Relaxed point defects in BiSbSe3 (Pnma)

Each is one defect in a periodic cell, named by the atoms that it adds and removes. Nearby atoms may have rearranged, and its site needn't be the most stable one. Unless it was free, the lattice is the bulk crystal's, which may come from another functional.

One interstitial Te atom (Bi12Sb12Se36Te, charge -2), loosely relaxed in r2SCAN+rVV10:
61
Lattice="0 0 11.5805 11.8996 0 0 0 12.1929 0" pbc="T T T"
Te 1.761 0.602 0.197
Sb 7.763 3.066 0.518
Se 1.651 3.397 0.484
Sb 7.757 7.096 0.549
Sb 7.769 11.139 0.556
Se 1.463 7.013 0.719
Se 5.301 11.167 1.449
Se 5.31 3.059 1.505
Se 5.333 7.114 1.549
Bi 11.617 9.53 1.774
Bi 0.025 5.08 1.928
Bi 11.329 0.559 1.976
Se 8.342 0.993 2.302
Se 8.492 5.084 2.307
Se 8.447 9.162 2.325
Se 2.415 9.267 3.541
Se 2.424 1.001 3.642
Se 2.451 5.102 3.592
Bi 6.058 5.117 3.86
Bi 5.965 9.176 3.903
Bi 5.864 1.058 3.957
Se 11.239 3.086 4.443
Se 11.226 7.17 4.407
Se 11.229 11.186 4.622
Se 7.468 3.046 5.088
Se 7.481 7.186 5.134
Se 7.45 11.25 5.06
Sb 1.764 7.193 5.245
Sb 1.762 3.053 5.345
Sb 1.834 11.207 5.357
Sb 10.128 1.104 6.323
Sb 10.176 5.146 6.349
Se 4.498 5.042 6.43
Sb 10.117 9.112 6.408
Se 4.53 0.987 6.541
Se 4.517 9.115 6.481
Se 0.612 1.097 7.412
Se 0.661 5.147 7.412
Se 0.62 9.165 7.469
Bi 6.075 11.132 7.74
Bi 5.992 3.062 7.761
Bi 5.911 7.059 7.753
Se 9.348 11.22 8.037
Se 9.388 3.14 8.092
Se 9.423 7.108 8.149
Se 3.581 3.057 9.301
Se 3.48 7.118 9.306
Se 3.704 11.198 9.282
Bi 11.751 11.265 9.56
Bi 11.779 3.137 9.714
Bi 11.875 7.162 9.798
Se 7.013 1.051 9.874
Se 6.849 9.105 9.974
Se 6.664 5.107 10.11
Se 10.244 9.222 10.918
Sb 4.592 1.027 10.95
Se 10.227 1.141 10.967
Se 10.328 5.155 11.011
Sb 4.4 9.136 10.992
Sb 4.168 5.069 11.071
Se 1.709 10.07 11.57

One interstitial Te atom (Bi12Sb12Se36Te), relaxed in r2SCAN+rVV10:
61
Lattice="0 0 11.5805 11.8996 0 0 0 12.1929 0" pbc="T T T"
Sb 7.657 2.605 0.17
Sb 7.585 10.903 0.372
Sb 7.69 7.072 0.519
Se 1.62 3.099 0.624
Se 1.598 7.282 0.635
Se 1.513 11.258 0.65
Se 5.182 11.031 1.411
Se 5.391 2.966 1.453
Se 5.257 6.986 1.461
Bi 0.229 5.146 1.89
Bi 0.102 9.222 1.949
Se 8.394 0.641 2.045
Bi 0.192 1.115 1.967
Te 9.409 3.489 2.234
Se 8.368 9.092 2.199
Se 8.597 5.83 2.782
Se 2.494 9.264 3.546
Se 2.54 1.131 3.573
Se 2.63 5.138 3.6
Bi 6.06 0.941 3.754
Bi 5.941 9.102 3.866
Bi 5.987 5.057 3.95
Se 11.34 7.189 4.273
Se 11.263 11.319 4.283
Se 11.484 3.153 4.492
Se 7.429 2.957 5.118
Se 7.442 11.097 5.09
Sb 1.83 7.237 5.299
Se 7.361 7.166 5.266
Sb 1.774 11.284 5.304
Sb 2.005 3.15 5.408
Sb 10.206 1.201 6.298
Sb 10.21 5.23 6.324
Sb 10.14 9.278 6.294
Se 4.44 0.821 6.354
Se 4.35 8.947 6.413
Se 4.487 4.914 6.467
Se 0.665 9.261 7.24
Se 0.713 5.221 7.327
Se 0.691 1.098 7.351
Bi 5.773 11 7.638
Bi 5.868 2.861 7.716
Bi 5.827 6.991 7.807
Se 9.457 3.197 8.049
Se 9.409 11.268 8.018
Se 9.461 7.241 8.052
Se 3.43 2.912 9.241
Se 3.387 6.934 9.301
Se 3.353 10.996 9.265
Bi 11.772 11.27 9.619
Bi 11.853 3.184 9.661
Bi 11.863 7.28 9.664
Se 6.482 0.702 9.885
Se 6.624 4.905 9.972
Se 6.54 8.932 10.014
Se 10.435 1.156 10.928
Sb 4.1 0.777 10.975
Sb 4.219 4.855 11.009
Se 10.484 5.281 10.969
Sb 4.097 8.917 11.046
Se 10.373 9.269 10.974

One interstitial Te atom (Bi12Sb12Se36Te, charge +2), loosely relaxed in r2SCAN+rVV10:
61
Lattice="0 0 11.5805 11.8996 0 0 0 12.1929 0" pbc="T T T"
Sb 7.407 3.519 0.247
Sb 7.67 7.238 0.519
Se 1.5 2.989 0.567
Se 1.574 11.015 0.566
Sb 7.66 11.094 0.589
Se 1.478 7.02 0.671
Te 9.853 2.077 1.299
Se 5.197 3.131 1.54
Se 5.236 7.202 1.49
Se 5.265 11.264 1.558
Bi 0.071 4.964 1.892
Bi 0.077 9.101 1.898
Bi 0.644 0.878 2.221
Se 8.376 5.219 2.211
Se 8.432 9.108 2.275
Se 8.661 0.366 2.817
Se 2.471 5.028 3.524
Se 2.507 9.092 3.53
Se 2.866 1.004 3.756
Bi 6.008 5.189 3.841
Bi 5.989 9.225 3.868
Bi 6.033 1.12 3.97
Se 11.409 2.932 4.32
Se 11.262 7.114 4.293
Se 11.414 11.15 4.337
Se 7.466 3.211 5.125
Sb 1.808 7.045 5.201
Se 7.421 7.216 5.162
Se 7.467 11.223 5.155
Sb 1.884 3.069 5.404
Sb 1.886 11 5.416
Sb 10.213 0.971 6.222
Sb 10.13 5.082 6.24
Sb 10.17 9.076 6.274
Se 4.397 5.15 6.426
Se 4.43 9.276 6.445
Se 4.523 1.089 6.517
Se 0.696 0.973 7.311
Se 0.642 5.034 7.278
Se 0.689 9.109 7.314
Bi 5.769 7.209 7.644
Bi 5.863 3.164 7.757
Se 9.422 3.05 7.93
Bi 5.857 11.262 7.886
Se 9.44 7.078 8
Se 9.464 11.162 8.026
Se 3.418 3.146 9.305
Se 3.357 7.267 9.318
Se 3.457 11.271 9.341
Bi 11.769 3.053 9.48
Bi 11.861 11.054 9.548
Bi 11.804 7.066 9.678
Se 6.429 5.317 10.005
Se 6.569 1.135 10.101
Se 6.597 9.262 10.138
Se 10.063 0.946 10.569
Se 10.356 5.055 10.897
Se 10.39 9.123 10.913
Sb 3.997 5.235 11.031
Sb 4.151 1.151 11.076
Sb 4.157 9.254 11.128

One interstitial Te atom (Bi12Sb12Se36Te, charge +4), loosely relaxed in r2SCAN+rVV10:
61
Lattice="0 0 11.5805 11.8996 0 0 0 12.1929 0" pbc="T T T"
Sb 7.731 7.095 0.368
Sb 7.763 3.048 0.468
Sb 7.746 11.144 0.465
Se 1.481 2.896 0.712
Se 1.478 11.261 0.7
Se 1.542 7.098 0.769
Te 3.39 0.936 1.322
Se 5.271 7.079 1.353
Se 5.323 3.066 1.533
Se 5.304 11.08 1.577
Bi 11.741 1.012 2.128
Bi 0.125 5.1 2.134
Se 8.512 0.983 2.22
Se 8.427 5.054 2.171
Bi 0.104 9.074 2.175
Se 8.429 9.115 2.169
Se 2.512 5.056 3.614
Se 2.498 9.176 3.617
Se 2.272 1.012 3.831
Bi 6.199 1.01 3.907
Bi 6.074 5.112 3.859
Bi 6.091 9.085 3.888
Se 11.266 7.096 4.248
Se 11.196 3.092 4.379
Se 11.201 11.137 4.399
Se 7.549 3.121 5.105
Se 7.548 7.098 5.116
Se 7.555 11.111 5.11
Sb 1.797 7.111 5.295
Sb 1.67 3.216 5.502
Sb 1.682 11.031 5.498
Sb 10.111 1.044 6.316
Se 4.526 0.944 6.352
Se 4.46 5.071 6.387
Se 4.455 9.016 6.382
Sb 10.071 9.125 6.441
Sb 10.05 5.144 6.459
Se 0.605 1.034 7.326
Se 0.621 5.139 7.321
Se 0.629 9.095 7.332
Bi 5.934 3.044 7.554
Bi 5.927 11.071 7.559
Bi 5.91 7.057 7.701
Se 9.393 3.075 8.097
Se 9.391 11.171 8.084
Se 9.403 7.128 8.203
Se 3.338 3.117 9.042
Se 3.323 11.027 9.027
Se 3.445 7.068 9.287
Bi 11.767 3.064 9.644
Bi 11.77 11.252 9.598
Se 6.697 0.968 9.828
Bi 11.862 7.165 9.883
Se 6.6 5.009 10.043
Se 6.591 9.143 10.046
Sb 4.193 0.967 10.142
Se 10.356 1.058 10.963
Se 10.454 5.102 11.048
Sb 4.178 9.011 11.02
Sb 4.204 5.106 11.054
Se 10.479 9.254 11.053

One interstitial Te atom (Bi12Sb12Se36Te, charge -1, atomic moments summing to 0.5 μB), relaxed in r2SCAN+rVV10:
61
Lattice="0 0 11.5805 11.8996 0 0 0 12.1929 0" pbc="T T T"
Sb 7.744 7.096 0.533
Sb 7.73 11.161 0.533
Se 1.536 2.978 0.621
Se 1.501 7.031 0.631
Se 1.486 11.08 0.593
Te 5.926 2.928 0.787
Sb 8.979 3.023 0.883
Se 5.302 7.016 1.424
Se 5.298 11.199 1.452
Bi 0.064 0.95 1.89
Bi 0.032 4.977 1.878
Bi 0.06 9.065 1.889
Se 8.48 9.127 2.195
Se 8.696 0.79 2.401
Se 8.604 5.264 2.398
Se 4.434 3.135 2.847
Se 2.429 9.107 3.473
Se 2.365 0.85 3.555
Se 2.338 5.183 3.614
Bi 6.055 9.15 3.943
Bi 6.093 1.025 3.952
Bi 6.081 5.165 3.998
Se 11.234 2.99 4.285
Se 11.183 7.135 4.322
Se 11.182 11.093 4.311
Se 7.549 3.105 5.138
Sb 1.707 11.078 5.239
Se 7.535 11.078 5.213
Sb 1.722 3.015 5.294
Sb 1.709 7.165 5.288
Se 7.591 7.316 5.273
Se 4.446 0.96 6.315
Sb 10.115 0.964 6.305
Sb 10.135 5.056 6.297
Se 4.347 9.069 6.281
Sb 10.073 9.085 6.282
Se 4.449 5.056 6.388
Se 0.675 5.032 7.245
Se 0.651 0.976 7.262
Se 0.602 9.108 7.359
Bi 5.868 3.008 7.704
Bi 5.843 7.129 7.724
Bi 5.798 11.099 7.672
Se 9.453 3.019 8.031
Se 9.448 7.03 8.067
Se 9.388 11.174 8.057
Se 3.408 2.988 9.175
Se 3.409 7.118 9.247
Se 3.373 11.05 9.228
Bi 11.866 3.023 9.587
Bi 11.875 7.151 9.595
Bi 11.822 11.097 9.56
Se 6.595 0.88 9.791
Se 6.645 5.104 9.767
Se 6.597 9.118 10.043
Se 10.414 1.007 10.848
Sb 4.208 0.906 10.89
Sb 4.284 5.002 10.895
Se 10.437 5.097 10.856
Se 10.374 9.12 10.878
Sb 4.178 9.064 11.036

One interstitial Te atom (Bi12Sb12Se36Te, charge +1, atomic moments summing to 0.7 μB), relaxed in r2SCAN+rVV10:
61
Lattice="0 0 11.5805 11.8996 0 0 0 12.1929 0" pbc="T T T"
Sb 7.547 2.567 0.162
Sb 7.602 10.898 0.398
Sb 7.671 7.094 0.486
Se 1.628 3.097 0.609
Se 1.611 7.295 0.623
Se 1.518 11.257 0.644
Se 5.19 11.02 1.42
Se 5.322 2.941 1.454
Se 5.254 6.98 1.453
Bi 0.324 5.193 1.91
Bi 0.22 1.112 1.982
Bi 0.104 9.231 1.957
Se 8.382 0.666 2.062
Te 9.433 3.58 2.075
Se 8.371 9.077 2.211
Se 8.623 5.85 2.793
Se 2.546 1.131 3.587
Se 2.636 5.146 3.619
Se 2.492 9.266 3.559
Bi 6.061 0.939 3.766
Bi 5.937 9.097 3.848
Bi 6.003 5.052 3.956
Se 11.349 7.192 4.28
Se 11.263 11.31 4.284
Se 11.411 3.136 4.459
Se 7.497 2.963 5.046
Se 7.444 11.083 5.078
Se 7.367 7.152 5.252
Sb 1.826 7.252 5.327
Sb 1.767 11.285 5.308
Sb 1.938 3.158 5.405
Sb 10.181 1.179 6.309
Sb 10.195 5.224 6.319
Sb 10.138 9.271 6.302
Se 4.475 0.842 6.364
Se 4.376 8.951 6.423
Se 4.499 4.878 6.454
Se 0.674 1.103 7.346
Se 0.701 5.21 7.316
Se 0.66 9.26 7.259
Bi 5.805 10.996 7.614
Bi 5.895 2.857 7.733
Bi 5.824 6.977 7.8
Se 9.441 3.193 8.042
Se 9.399 11.265 8.026
Se 9.448 7.233 8.052
Se 3.472 2.897 9.242
Se 3.401 6.93 9.297
Se 3.382 10.999 9.261
Bi 11.847 7.279 9.648
Bi 11.762 11.287 9.632
Bi 11.82 3.187 9.669
Se 6.491 0.704 9.934
Se 6.635 4.884 10.019
Se 6.564 8.92 10.024
Se 10.406 1.165 10.94
Sb 4.071 0.773 10.992
Sb 4.205 4.863 11.023
Se 10.475 5.279 10.984
Se 10.379 9.265 10.969
Sb 4.115 8.931 11.05

One interstitial Te atom (Bi12Sb12Se36Te, charge +3, atomic moments summing to 0.7 μB), loosely relaxed in r2SCAN+rVV10:
61
Lattice="0 0 11.5805 11.8996 0 0 0 12.1929 0" pbc="T T T"
Sb 7.361 3.523 0.296
Sb 7.688 7.251 0.529
Se 1.505 3.002 0.568
Se 1.57 11.031 0.576
Sb 7.66 11.092 0.557
Se 1.488 7.019 0.668
Te 9.845 2.068 1.223
Se 5.247 7.211 1.484
Se 5.271 11.266 1.544
Se 5.169 3.133 1.555
Bi 0.077 4.979 1.899
Bi 0.075 9.101 1.903
Bi 0.645 0.89 2.207
Se 8.369 5.214 2.208
Se 8.436 9.127 2.273
Se 8.658 0.411 2.775
Se 2.47 5.02 3.539
Se 2.512 9.08 3.527
Se 2.816 0.965 3.787
Bi 5.992 9.246 3.849
Bi 5.999 5.199 3.864
Bi 6.04 1.147 3.981
Se 11.393 2.935 4.323
Se 11.258 7.113 4.301
Se 11.398 11.155 4.307
Se 7.477 3.223 5.13
Se 7.429 7.23 5.149
Se 7.481 11.251 5.134
Sb 1.813 7.04 5.194
Sb 1.847 3.078 5.439
Sb 1.854 10.976 5.412
Sb 10.203 0.968 6.226
Sb 10.132 5.073 6.248
Sb 10.153 9.049 6.288
Se 4.405 5.159 6.44
Se 4.443 9.27 6.446
Se 4.504 1.097 6.493
Se 0.691 0.96 7.308
Se 0.645 5.03 7.291
Se 0.678 9.09 7.323
Bi 5.8 7.218 7.626
Bi 5.861 3.16 7.76
Se 9.418 3.041 7.94
Bi 5.861 11.256 7.86
Se 9.426 7.064 8.009
Se 9.466 11.158 8.032
Se 3.424 3.152 9.306
Se 3.391 7.255 9.325
Se 3.476 11.273 9.341
Bi 11.778 3.052 9.458
Bi 11.883 11.015 9.512
Bi 11.803 7.057 9.7
Se 6.585 1.174 10.118
Se 6.476 5.275 10.053
Se 6.601 9.262 10.134
Se 10.06 0.917 10.54
Se 10.354 5.039 10.901
Se 10.398 9.118 10.915
Sb 4 5.245 11.046
Sb 4.147 1.155 11.076
Sb 4.163 9.259 11.138

One interstitial Te atom (Bi12Sb12Se36Te, charge +4), loosely relaxed in HSE06:
61
Lattice="0 0 11.5805 11.8996 0 0 0 12.1929 0" pbc="T T T"
Sb 7.707 7.103 0.35
Sb 7.726 3.054 0.465
Sb 7.704 11.156 0.466
Se 1.494 2.859 0.729
Se 1.497 11.302 0.717
Se 1.531 7.096 0.765
Te 3.394 0.937 1.312
Se 5.284 7.075 1.329
Se 5.319 3.06 1.51
Se 5.295 11.093 1.554
Bi 0.181 5.102 2.144
Se 8.386 5.055 2.132
Se 8.381 9.125 2.125
Se 8.484 0.988 2.179
Bi 11.802 1.01 2.164
Bi 0.163 9.063 2.19
Se 2.5 5.06 3.655
Se 2.492 9.168 3.66
Se 2.256 1.01 3.826
Bi 6.233 1.012 3.894
Bi 6.121 5.102 3.864
Bi 6.13 9.096 3.888
Se 11.29 7.095 4.234
Se 11.21 3.086 4.392
Se 11.216 11.14 4.414
Se 7.54 3.114 5.124
Se 7.537 7.102 5.118
Se 7.543 11.118 5.126
Sb 1.77 7.105 5.302
Sb 1.651 3.199 5.496
Sb 1.665 11.038 5.495
Se 4.521 0.942 6.343
Sb 10.142 1.05 6.31
Se 4.455 5.068 6.392
Se 4.451 9.019 6.385
Sb 10.087 9.135 6.439
Sb 10.074 5.147 6.459
Se 0.6 1.035 7.313
Se 0.614 5.136 7.296
Se 0.616 9.097 7.307
Bi 5.883 3.033 7.554
Bi 5.879 11.075 7.554
Bi 5.854 7.056 7.706
Se 9.413 3.08 8.063
Se 9.404 11.175 8.052
Se 9.44 7.128 8.171
Se 3.368 3.087 9.077
Se 3.353 11.049 9.057
Se 3.474 7.063 9.315
Bi 11.722 3.061 9.638
Bi 11.724 11.255 9.595
Se 6.693 0.968 9.844
Bi 11.818 7.164 9.876
Se 6.59 5.01 10.054
Se 6.576 9.141 10.064
Sb 4.218 0.964 10.16
Se 10.363 1.056 10.963
Se 10.457 5.097 11.049
Sb 4.204 8.989 11.038
Sb 4.235 5.113 11.068
Se 10.492 9.257 11.056

One interstitial Te atom (Bi12Sb12Se36Te, charge +3, atomic moments summing to 0.7 μB), relaxed in HSE06:
61
Lattice="0 0 11.5805 11.8996 0 0 0 12.1929 0" pbc="T T T"
Sb 7.344 3.527 0.29
Sb 7.671 7.261 0.523
Sb 7.638 11.075 0.517
Se 1.487 2.993 0.58
Se 1.566 11.039 0.593
Se 1.494 7.015 0.671
Te 9.856 2.098 1.197
Se 5.186 3.127 1.546
Se 5.261 7.22 1.461
Se 5.289 11.26 1.522
Bi 0.131 4.972 1.907
Bi 0.138 9.099 1.911
Bi 0.654 0.891 2.214
Se 8.352 5.221 2.164
Se 8.411 9.146 2.239
Se 8.684 0.427 2.705
Se 2.445 5.026 3.572
Se 2.491 9.072 3.571
Se 2.8 0.968 3.812
Bi 6.052 5.196 3.852
Bi 6.043 9.256 3.859
Bi 6.076 1.132 4.001
Se 11.382 2.945 4.341
Se 11.275 7.117 4.337
Se 11.394 11.148 4.33
Se 7.47 3.216 5.132
Se 7.433 7.225 5.142
Se 7.478 11.249 5.145
Sb 1.798 7.034 5.203
Sb 1.809 3.065 5.434
Sb 1.825 10.984 5.404
Sb 10.226 0.965 6.218
Sb 10.153 5.076 6.247
Sb 10.177 9.057 6.288
Se 4.418 5.145 6.426
Se 4.439 9.261 6.45
Se 4.503 1.088 6.476
Se 0.674 0.973 7.295
Se 0.633 5.016 7.278
Se 0.666 9.112 7.32
Bi 5.767 7.21 7.605
Bi 5.797 3.139 7.772
Se 9.428 3.037 7.902
Bi 5.806 11.253 7.863
Se 9.472 7.069 7.983
Se 9.481 11.159 8.004
Se 3.44 3.155 9.347
Bi 11.73 3.08 9.436
Se 3.457 7.229 9.363
Se 3.486 11.283 9.386
Bi 11.832 11.003 9.488
Bi 11.772 7.054 9.704
Se 6.57 1.174 10.13
Se 6.452 5.259 10.082
Se 6.575 9.259 10.146
Se 10.039 0.961 10.541
Se 10.362 5.04 10.908
Se 10.413 9.112 10.918
Sb 4.171 1.158 11.086
Sb 4.016 5.238 11.066
Sb 4.18 9.252 11.154

One interstitial Te atom (Bi12Sb12Se36Te, charge +2), loosely relaxed in HSE06:
61
Lattice="0 0 11.5805 11.8996 0 0 0 12.1929 0" pbc="T T T"
Sb 7.411 3.529 0.207
Sb 7.652 7.251 0.515
Se 1.482 2.988 0.577
Se 1.568 11.023 0.585
Sb 7.633 11.074 0.559
Se 1.483 7.02 0.674
Te 9.867 2.075 1.28
Se 5.24 3.13 1.499
Se 5.25 7.21 1.465
Se 5.277 11.259 1.539
Bi 0.126 4.965 1.903
Bi 0.137 9.1 1.907
Bi 0.664 0.89 2.233
Se 8.357 5.222 2.155
Se 8.406 9.124 2.245
Se 8.686 0.362 2.757
Se 2.451 5.029 3.563
Se 2.483 9.085 3.576
Se 2.86 1.003 3.8
Bi 6.066 5.18 3.818
Bi 6.032 9.234 3.878
Bi 6.08 1.11 3.977
Se 11.408 2.934 4.332
Se 11.278 7.118 4.332
Se 11.414 11.15 4.358
Se 7.465 3.205 5.125
Sb 1.793 7.035 5.214
Se 7.421 7.209 5.153
Se 7.456 11.22 5.168
Sb 1.852 3.053 5.403
Sb 1.852 10.995 5.422
Sb 10.24 0.966 6.217
Sb 10.163 5.085 6.247
Sb 10.196 9.086 6.278
Se 4.406 5.133 6.412
Se 4.423 9.267 6.443
Se 4.52 1.087 6.501
Se 0.681 0.981 7.303
Se 0.637 5.029 7.275
Se 0.679 9.124 7.314
Bi 5.722 7.2 7.622
Bi 5.803 3.149 7.77
Se 9.435 3.045 7.896
Bi 5.797 11.263 7.889
Se 9.477 7.082 7.971
Se 9.478 11.163 7.998
Se 3.438 3.149 9.345
Se 3.403 7.253 9.354
Se 3.457 11.275 9.381
Bi 11.722 3.078 9.462
Bi 11.808 11.048 9.536
Bi 11.77 7.07 9.678
Se 6.399 5.317 10.029
Se 6.548 1.126 10.105
Se 6.563 9.257 10.15
Se 10.036 0.985 10.564
Se 10.369 5.059 10.907
Se 10.402 9.12 10.917
Sb 4.01 5.236 11.046
Sb 4.172 1.154 11.084
Sb 4.166 9.251 11.139

One interstitial Te atom (Bi12Sb12Se36Te, charge +1, atomic moments summing to 0.7 μB), relaxed in HSE06:
61
Lattice="0 0 11.5805 11.8996 0 0 0 12.1929 0" pbc="T T T"
Sb 7.53 2.567 0.167
Sb 7.591 10.908 0.401
Sb 7.659 7.125 0.461
Se 1.614 3.092 0.608
Se 1.607 7.28 0.63
Se 1.517 11.252 0.653
Se 5.347 2.946 1.449
Se 5.279 6.987 1.435
Se 5.206 11.015 1.393
Bi 0.361 5.18 1.92
Se 8.351 0.681 2.036
Bi 0.26 1.107 1.988
Te 9.436 3.594 2.028
Bi 0.165 9.224 1.97
Se 8.345 9.077 2.187
Se 8.622 5.837 2.744
Se 2.518 1.125 3.622
Se 2.478 9.258 3.598
Se 2.598 5.135 3.655
Bi 6.099 0.945 3.757
Bi 5.987 9.097 3.852
Bi 6.058 5.071 3.97
Se 11.349 7.184 4.295
Se 11.281 11.308 4.304
Se 11.389 3.128 4.456
Se 7.503 2.969 5.029
Se 7.432 11.094 5.081
Sb 1.792 7.244 5.331
Se 7.364 7.165 5.258
Sb 1.747 11.273 5.314
Sb 1.887 3.151 5.395
Sb 10.212 1.186 6.304
Sb 10.22 5.225 6.313
Sb 10.166 9.272 6.3
Se 4.47 0.862 6.362
Se 4.496 4.886 6.433
Se 4.378 8.962 6.425
Se 0.658 9.253 7.246
Se 0.666 1.099 7.333
Se 0.695 5.203 7.297
Bi 5.75 11.009 7.612
Bi 5.831 2.871 7.737
Bi 5.772 6.975 7.799
Se 9.469 3.194 8.01
Se 9.479 7.234 8.017
Se 9.429 11.257 7.992
Se 3.487 2.899 9.28
Se 3.423 6.918 9.339
Se 3.42 11.006 9.304
Bi 11.803 7.267 9.645
Bi 11.717 11.294 9.628
Bi 11.777 3.185 9.656
Se 6.472 0.722 9.962
Se 6.621 4.88 10.041
Se 6.536 8.922 10.032
Se 10.407 1.172 10.937
Sb 4.09 0.765 11.009
Sb 4.231 4.851 11.036
Se 10.485 5.258 10.979
Se 10.397 9.255 10.972
Sb 4.137 8.918 11.066

One interstitial Te atom (Bi12Sb12Se36Te), relaxed in HSE06:
61
Lattice="0 0 11.5805 11.8996 0 0 0 12.1929 0" pbc="T T T"
Sb 7.651 2.605 0.18
Sb 7.574 10.91 0.37
Sb 7.675 7.097 0.496
Se 1.607 3.092 0.618
Se 1.586 7.27 0.642
Se 1.515 11.25 0.66
Se 5.424 2.974 1.447
Se 5.28 6.99 1.443
Se 5.202 11.029 1.39
Bi 0.267 5.134 1.892
Se 8.368 0.657 2.023
Bi 0.238 1.108 1.973
Bi 0.152 9.218 1.957
Te 9.399 3.508 2.198
Se 8.342 9.089 2.174
Se 8.592 5.828 2.736
Se 2.516 1.123 3.609
Se 2.588 5.128 3.633
Se 2.472 9.251 3.581
Bi 6.101 0.949 3.748
Bi 5.99 9.105 3.877
Bi 6.045 5.074 3.967
Se 11.342 7.182 4.288
Se 11.283 11.317 4.302
Se 11.466 3.144 4.481
Se 7.426 2.966 5.112
Se 7.43 11.106 5.094
Sb 1.801 7.223 5.3
Se 7.353 7.178 5.281
Sb 1.753 11.263 5.309
Sb 1.961 3.14 5.395
Sb 10.246 1.209 6.292
Sb 10.243 5.23 6.318
Sb 10.167 9.279 6.291
Se 4.433 0.842 6.354
Se 4.478 4.924 6.449
Se 4.355 8.959 6.413
Se 0.663 9.258 7.224
Se 0.69 1.095 7.339
Se 0.712 5.212 7.311
Bi 5.714 11.017 7.646
Bi 5.8 2.872 7.726
Bi 5.77 6.987 7.807
Se 9.488 3.197 8.016
Se 9.495 7.24 8.016
Se 9.442 11.265 7.982
Se 3.445 2.914 9.282
Se 3.406 6.925 9.344
Se 3.379 10.997 9.304
Bi 11.808 3.185 9.646
Bi 11.731 11.278 9.61
Bi 11.823 7.269 9.655
Se 6.457 0.709 9.906
Se 6.602 4.904 9.989
Se 6.507 8.935 10.022
Se 10.446 1.163 10.928
Sb 4.116 0.767 10.986
Sb 4.243 4.845 11.026
Se 10.498 5.267 10.966
Se 10.392 9.26 10.969
Sb 4.122 8.906 11.062

One interstitial Te atom (Bi12Sb12Se36Te, charge -1, atomic moments summing to 0.5 μB), relaxed in HSE06:
61
Lattice="0 0 11.5805 11.8996 0 0 0 12.1929 0" pbc="T T T"
Sb 7.729 7.104 0.521
Sb 7.719 11.161 0.525
Se 1.524 2.976 0.635
Se 1.485 7.031 0.64
Se 1.474 11.085 0.608
Te 5.899 2.934 0.792
Sb 8.972 3.031 0.87
Se 5.325 7.006 1.402
Se 5.323 11.215 1.429
Bi 0.095 0.955 1.9
Bi 0.065 4.971 1.888
Bi 0.1 9.067 1.896
Se 8.456 9.127 2.156
Se 8.667 0.806 2.357
Se 8.583 5.256 2.357
Se 4.47 3.114 2.874
Se 2.4 9.103 3.513
Se 2.349 0.862 3.58
Se 2.325 5.166 3.624
Bi 6.142 1.025 3.971
Bi 6.126 5.145 4.008
Bi 6.108 9.149 3.964
Se 11.239 2.99 4.294
Se 11.184 7.139 4.35
Se 11.179 11.095 4.329
Se 7.556 3.095 5.16
Sb 1.686 11.084 5.235
Se 7.54 11.073 5.232
Sb 1.694 3.014 5.299
Sb 1.692 7.14 5.279
Se 7.588 7.304 5.279
Se 4.455 0.966 6.303
Sb 10.138 0.976 6.306
Sb 10.155 5.062 6.297
Se 4.362 9.075 6.268
Sb 10.104 9.099 6.282
Se 4.45 5.046 6.371
Se 0.642 0.991 7.239
Se 0.663 5.027 7.224
Se 0.587 9.112 7.336
Bi 5.808 3.007 7.726
Bi 5.78 7.115 7.725
Bi 5.735 11.104 7.68
Se 9.48 3.023 8.007
Se 9.473 7.027 8.034
Se 9.415 11.195 8.03
Se 3.429 2.987 9.216
Se 3.42 7.132 9.273
Se 3.385 11.034 9.259
Bi 11.784 11.101 9.545
Bi 11.827 3.029 9.581
Bi 11.832 7.158 9.578
Se 6.576 0.876 9.799
Se 6.621 5.103 9.771
Se 6.581 9.117 10.042
Se 10.439 1.014 10.847
Sb 4.234 0.892 10.891
Sb 4.309 5.004 10.899
Se 10.457 5.09 10.853
Se 10.387 9.125 10.864
Sb 4.2 9.057 11.023

One interstitial Te atom (Bi12Sb12Se36Te, charge -2), relaxed in HSE06:
61
Lattice="0 0 11.5805 11.8996 0 0 0 12.1929 0" pbc="T T T"
Te 1.74 0.574 0.196
Sb 7.748 3.084 0.513
Se 1.638 3.373 0.453
Sb 7.741 7.102 0.534
Sb 7.766 11.152 0.544
Se 1.446 7.015 0.692
Se 5.336 11.178 1.426
Se 5.34 3.063 1.48
Se 5.359 7.118 1.527
Bi 11.639 9.537 1.753
Bi 11.325 0.544 1.942
Bi 0.086 5.069 1.909
Se 8.313 1 2.261
Se 8.466 5.093 2.268
Se 8.415 9.173 2.278
Se 2.422 5.101 3.628
Se 2.372 9.264 3.576
Se 2.391 1.003 3.666
Bi 6.108 5.122 3.854
Bi 6.023 9.18 3.907
Bi 5.928 1.061 3.965
Se 11.229 7.161 4.436
Se 11.249 3.09 4.485
Se 11.238 11.196 4.632
Se 7.471 3.058 5.093
Se 7.48 7.182 5.125
Se 7.461 11.249 5.069
Sb 1.74 7.188 5.247
Sb 1.818 11.207 5.346
Sb 1.752 3.036 5.351
Sb 10.16 1.117 6.332
Se 4.52 5.04 6.434
Sb 10.202 5.154 6.381
Sb 10.144 9.118 6.414
Se 4.558 0.983 6.549
Se 4.535 9.123 6.485
Se 0.607 1.094 7.407
Se 0.658 5.152 7.408
Se 0.605 9.167 7.458
Bi 5.951 3.06 7.779
Bi 5.868 7.064 7.762
Bi 6.032 11.13 7.763
Se 9.353 11.213 8.012
Se 9.399 3.14 8.077
Se 9.43 7.124 8.136
Se 3.603 3.061 9.331
Se 3.516 7.115 9.335
Se 3.712 11.193 9.327
Bi 11.697 11.258 9.532
Bi 11.736 3.129 9.711
Bi 11.821 7.16 9.797
Se 6.992 1.054 9.907
Se 6.843 9.104 9.992
Se 6.649 5.109 10.132
Se 10.247 9.228 10.921
Sb 4.605 1.026 10.958
Se 10.224 1.115 10.957
Se 10.33 5.141 11.008
Sb 4.424 9.128 11
Sb 4.192 5.064 11.071
Se 1.699 10.075 11.553
